Relaxed structures: Pn-3m SiC2N4(110) on P-4m2 Si3Ge(112) [diamond structure (110)]

2 cells of SiC2N4(110) on 3 of Si3Ge(112), with [1-10] along [20-1]; the film is strained by +1.1% and +0.9% in the plane and −1.3% along its normal. The learned potential PET-MAD placed the film on the substrate, for up to three pairs of terminations. DFT then relaxed up to 6 Å on each side of the interface, with the rest of the substrate held and the rest of the film rigid, and the same atoms of each slab alone.

The interface (32 C, 36 Ge, 12 H, 64 N and 124 Si atoms), relaxed in r2SCAN+rVV10:
268
Lattice="5.4703 7.7543 0 -10.9406 7.7543 0 0 0 56" pbc="T T F"
H -1.89 1.839 7.022
H -4.942 3.796 7.007
H 0.528 3.796 7.007
H -7.316 5.804 6.991
H -1.846 5.804 6.991
H 3.625 5.804 6.991
H -10.456 7.722 7.034
H -4.986 7.722 7.034
H 0.485 7.722 7.034
H -7.36 9.593 7.022
H -1.89 9.593 7.022
H -4.942 11.55 7.007
Si -4.063 3.798 8.215
Si 1.407 3.798 8.215
Ge -2.754 5.775 8.231
Ge 2.717 5.775 8.231
Si -8.218 9.62 8.248
Si -2.747 9.62 8.248
Si 2.723 9.62 8.248
Si -4.063 11.552 8.215
Ge -2.753 13.53 8.231
Si -9.588 7.719 8.25
Si -4.117 7.719 8.25
Si 1.353 7.719 8.25
Si -1.355 1.853 10.135
Ge 0.006 3.818 10.143
Si -6.826 9.607 10.135
Si -1.355 9.607 10.135
Ge -5.465 11.573 10.143
Ge 0.006 11.573 10.143
Si -6.844 5.774 10.17
Si -1.374 5.774 10.17
Si -5.474 7.686 10.163
Si -0.004 7.686 10.163
Si -6.844 13.529 10.17
Si -5.474 15.441 10.163
Si -4.105 3.836 12.11
Si 1.366 3.836 12.11
Si -2.733 5.747 12.091
Si 2.737 5.747 12.091
Si -9.567 7.663 12.067
Si -4.097 7.663 12.067
Si 1.374 7.663 12.067
Ge -8.206 9.629 12.086
Ge -2.736 9.629 12.086
Ge 2.735 9.629 12.086
Si -4.105 11.59 12.11
Si -2.733 13.502 12.091
Si -1.368 1.885 14.043
Si 0 3.805 14.023
Si -6.838 5.724 14.004
Si -1.368 5.724 14.004
Ge -5.47 7.682 14.023
Ge 0 7.682 14.023
Si -6.838 9.64 14.043
Si -1.368 9.64 14.043
Si -5.47 11.559 14.023
Si 0 11.559 14.023
Si -6.838 13.478 14.004
Ge -5.47 15.436 14.023
Si -4.103 3.794 15.943
Si 1.368 3.794 15.943
Si -4.103 11.549 15.943
Ge -2.735 5.752 15.962
Ge 2.735 5.752 15.962
Si -9.573 7.71 15.981
Si -4.103 7.71 15.981
Si 1.368 7.71 15.981
Si -8.205 9.629 15.962
Si -2.735 9.629 15.962
Si 2.735 9.629 15.962
Ge -2.735 13.507 15.962
Si -1.368 1.865 17.881
Ge 0 3.823 17.901
Si -6.838 5.781 17.92
Si -1.368 5.781 17.92
Si -5.47 7.7 17.901
Si 0 7.7 17.901
Si -6.838 9.619 17.881
Si -1.368 9.619 17.881
Ge -5.47 11.577 17.901
Ge 0 11.577 17.901
Si -6.838 13.535 17.92
Si -5.47 15.454 17.901
Si -2.735 5.77 19.839
Si 2.735 5.77 19.839
Si -9.573 7.69 19.82
Si -4.103 7.69 19.82
Si 1.368 7.69 19.82
Ge -8.205 9.648 19.839
Ge -2.735 9.648 19.839
Ge 2.735 9.648 19.839
Si -2.735 13.525 19.839
Si -4.103 3.851 19.858
Si 1.368 3.851 19.858
Si -4.103 11.605 19.858
Si -1.368 1.922 21.797
Si 0 3.841 21.778
Si -6.838 5.76 21.758
Si -1.368 5.76 21.758
Ge -5.47 7.718 21.778
Ge 0 7.718 21.778
Si -6.838 9.676 21.797
Si -1.368 9.676 21.797
Si -5.47 11.595 21.778
Si 0 11.595 21.778
Si -6.838 13.514 21.758
Ge -5.47 15.472 21.778
Si -4.103 3.831 23.697
Si 1.368 3.831 23.697
Ge -2.735 5.788 23.716
Ge 2.735 5.789 23.716
Si -9.573 7.746 23.735
Si -4.103 7.746 23.735
Si 1.368 7.746 23.735
Si -8.205 9.666 23.716
Si -2.735 9.666 23.716
Si 2.735 9.666 23.716
Si -4.103 11.585 23.697
Ge -2.735 13.543 23.716
Si -1.372 1.879 25.633
Si -1.347 5.826 25.648
Si -6.833 9.66 25.646
Si -1.367 9.657 25.63
Si -5.476 15.474 25.646
Ge 0 3.849 25.689
Si -6.826 5.8 25.667
Si -5.467 7.733 25.69
Si 0.003 7.748 25.661
Ge -5.438 11.603 25.689
Ge 0.019 11.602 25.657
Si -6.835 13.553 25.68
Si -2.773 5.775 27.53
Si -4.085 3.83 27.614
Si 2.681 5.834 27.599
Si -9.652 7.636 27.598
Si -4.085 7.715 27.624
Si 1.285 7.725 27.634
Ge -8.323 9.628 27.576
Ge 2.744 9.639 27.591
Ge -2.713 9.663 27.643
Si -2.734 13.55 27.568
Si 1.361 3.898 27.679
Si -4.077 11.617 27.668
Si -6.452 13.657 29.041
Si -1.099 5.932 29.105
Si -0.85 9.698 29.101
Si -6.534 9.801 29.055
Si -6.77 5.713 29.419
Si -1.263 1.865 29.467
Si -5.267 3.923 29.621
Si -0.074 3.899 29.592
Ge -5.495 7.741 29.596
Si -5.37 11.678 29.653
Ge -10.686 7.778 29.778
Ge 0.252 7.71 29.904
N -2.148 1.883 30.949
N -7.613 5.644 30.921
C 2.283 9.707 31.545
C -3.166 13.487 31.544
Si 0.723 4.046 31.829
N 2.232 4.823 31.883
Si -4.724 7.933 31.862
N -3.353 8.919 31.995
N 1.228 9.703 32.135
N -4.189 13.509 32.181
C 3.165 5.376 32.411
N 0.938 2.504 32.522
N -4.341 6.403 32.514
C -2.369 9.409 32.489
N -0.384 4.893 32.837
N -5.976 8.611 32.82
C 0.578 1.421 32.909
C -4.773 5.343 32.905
N 4.097 5.956 32.901
N -1.4 9.944 32.961
Si 0.193 10.373 33.269
Si -5.274 14.18 33.266
N -5.157 4.299 33.374
N -10.68 8.106 33.374
C -0.863 5.041 33.939
C -6.396 8.833 33.935
N 0.696 9.673 34.749
N -4.811 13.503 34.772
C 1.652 8.949 34.914
C -3.839 12.797 34.929
N -1.365 5.197 35.026
N -6.842 9.056 35.033
N 2.608 8.217 35.066
N -2.865 12.088 35.068
N -3.752 5.302 36.439
Si -2.113 5.755 36.432
N 3.488 5.955 36.444
N -2.174 7.437 36.425
Si 3.414 7.637 36.432
C -2.097 8.633 36.434
N -9.222 9.179 36.439
Si -7.583 9.632 36.432
N -1.982 9.832 36.444
N -7.644 11.314 36.425
Si -2.056 11.514 36.432
C -7.567 12.51 36.434
N -0.432 0.345 36.452
N -5.902 4.222 36.452
C -4.833 4.764 36.451
C -10.303 8.642 36.451
N 2.517 8.235 37.731
N -2.953 12.113 37.731
N -1.235 5.185 37.755
N -6.705 9.062 37.755
C -0.718 4.756 38.749
C -6.188 8.633 38.749
C 1.998 8.623 38.742
C -3.472 12.5 38.742
N -0.182 4.343 39.739
N -5.652 8.22 39.739
N 1.501 9.035 39.757
N -3.97 12.913 39.757
N 0.753 2.077 41.08
N -4.909 3.56 41.061
Si 0.679 3.76 41.068
N 2.303 4.222 41.088
C -4.832 4.756 41.069
N -4.717 5.955 41.08
N -10.379 7.437 41.061
Si -4.791 7.637 41.068
N -3.167 8.099 41.088
C -10.302 8.633 41.069
C -2.098 8.642 41.086
N -1.017 9.179 41.074
Si 0.622 9.632 41.068
C -7.568 12.519 41.086
N -6.487 13.056 41.074
Si -4.848 13.509 41.068
N -0.218 4.358 42.366
N -5.688 8.235 42.366
N 1.5 9.062 42.39
N -3.97 12.939 42.39
C -0.788 5.107 43.13
C -6.258 8.985 43.13
C 2.401 9.002 43.162
C -3.069 12.879 43.162
N -1.429 5.822 43.851
N -6.899 9.699 43.851
N 3.343 8.965 43.95
N -2.128 12.842 43.95
N 3.073 6.352 44.813
Si 3.977 7.703 44.759
N -2.397 10.229 44.813
Si -1.493 11.581 44.759
C 3.157 5.148 45.108
C -2.314 9.025 45.108
N -3.725 5.58 45.335
N -2.296 7.879 45.331
N -9.196 9.457 45.335
N -7.766 11.756 45.331
C -4.616 4.81 45.419
Si -2.07 6.15 45.383
C -10.086 8.687 45.419
Si -7.541 10.027 45.383
N -0.058 0.093 45.51
N -5.528 3.97 45.51
N -1.269 5.592 46.651
N -6.74 9.469 46.651
C -0.971 5.081 47.769
C -6.441 8.958 47.769
N -0.659 4.601 48.805
N -6.129 8.478 48.805

The strained slab of Pn-3m SiC2N4(110) alone (32 C, 64 N and 16 Si atoms), relaxed in r2SCAN+rVV10:
112
Lattice="5.4703 7.7543 0 -10.9406 7.7543 0 0 0 30.72" pbc="T T F"
N -4.279 12.705 6.538
N -3.073 2.774 6.559
C -1.866 2.932 6.67
N -0.674 3.091 6.714
C -3.007 12.824 6.701
N -1.833 12.888 6.825
N -0.262 10.285 7.201
N 2.007 3.278 7.277
C -1.423 10.068 7.334
C -7.887 11.641 7.391
N -6.841 12.209 7.432
N -3.662 7.143 7.474
N -2.597 9.752 7.464
Si -4.25 3.166 7.701
C -4.029 5.989 7.681
Si -5.374 13.004 7.723
Si 0.521 2.906 7.933
N -4.316 4.861 7.889
Si -3.765 8.715 7.872
N -5.812 14.648 8.007
C 0.08 0.234 8.251
N 0.458 1.35 8.57
N -5.071 9.299 8.636
N 0.147 3.983 9.203
N 1.586 10.289 9.226
N -4.84 12.482 9.296
C -5.91 9.338 9.515
C -0.577 4.742 9.786
C 2.18 9.403 9.799
C -3.761 12.429 9.826
N -1.282 5.55 10.353
N 2.747 8.514 10.38
N -6.75 9.381 10.355
N -2.676 12.37 10.374
N -0.334 0.661 11.797
C 0.736 1.203 11.795
N -5.804 4.538 11.797
C -4.734 5.08 11.795
C 3.472 5.072 11.778
N -3.653 5.617 11.783
Si -2.014 6.071 11.777
N 3.587 6.27 11.789
N -2.075 7.753 11.77
Si 3.513 7.952 11.777
C -1.998 8.949 11.778
N -9.124 9.495 11.783
Si -7.485 9.948 11.777
N -1.883 10.147 11.789
N -7.545 11.63 11.77
Si -1.958 11.83 11.777
N -1.136 5.501 13.099
N 2.616 8.551 13.075
N -6.607 9.378 13.099
N -2.854 12.428 13.075
C -0.619 5.071 14.094
C -6.09 8.948 14.094
C 2.096 8.939 14.086
C -3.374 12.816 14.086
N -0.083 4.659 15.084
N -5.553 8.536 15.084
N 1.599 9.351 15.101
N -3.871 13.228 15.101
C 0.737 1.195 16.413
N 0.852 2.393 16.424
N -4.81 3.875 16.405
Si 0.778 4.075 16.412
N 2.402 4.538 16.432
C -4.734 5.072 16.413
C 3.471 5.08 16.431
N -4.619 6.27 16.424
N -10.28 7.753 16.405
Si -4.693 7.952 16.412
N -3.069 8.415 16.432
C -1.999 8.957 16.431
N -0.918 9.495 16.418
Si 0.721 9.948 16.412
N -6.388 13.372 16.418
Si -4.75 13.825 16.412
N -0.119 4.674 17.711
N -5.59 8.551 17.711
N 1.599 9.378 17.734
N -3.872 13.255 17.734
C -0.689 5.423 18.475
C -6.159 9.3 18.475
C 2.5 9.317 18.506
C -2.971 13.194 18.506
N -1.331 6.137 19.196
N -6.801 10.014 19.196
N -2.029 1.526 19.294
N -7.499 5.404 19.294
Si 4.076 8.019 20.103
Si -1.394 11.896 20.103
N 3.172 6.667 20.157
N -2.298 10.545 20.157
C 3.255 5.464 20.452
C -2.215 9.341 20.452
N -3.627 5.895 20.679
Si -1.972 6.466 20.727
N -2.197 8.195 20.675
N -9.097 9.772 20.679
Si -7.442 10.343 20.727
N -7.668 12.072 20.675
C -4.517 5.126 20.763
C -9.987 9.003 20.763
N 0.041 0.409 20.854
N -5.429 4.286 20.854
N -1.171 5.908 21.996
N -6.641 9.785 21.996
C -0.872 5.397 23.113
C -6.342 9.274 23.113
N -0.56 4.916 24.15
N -6.03 8.793 24.15
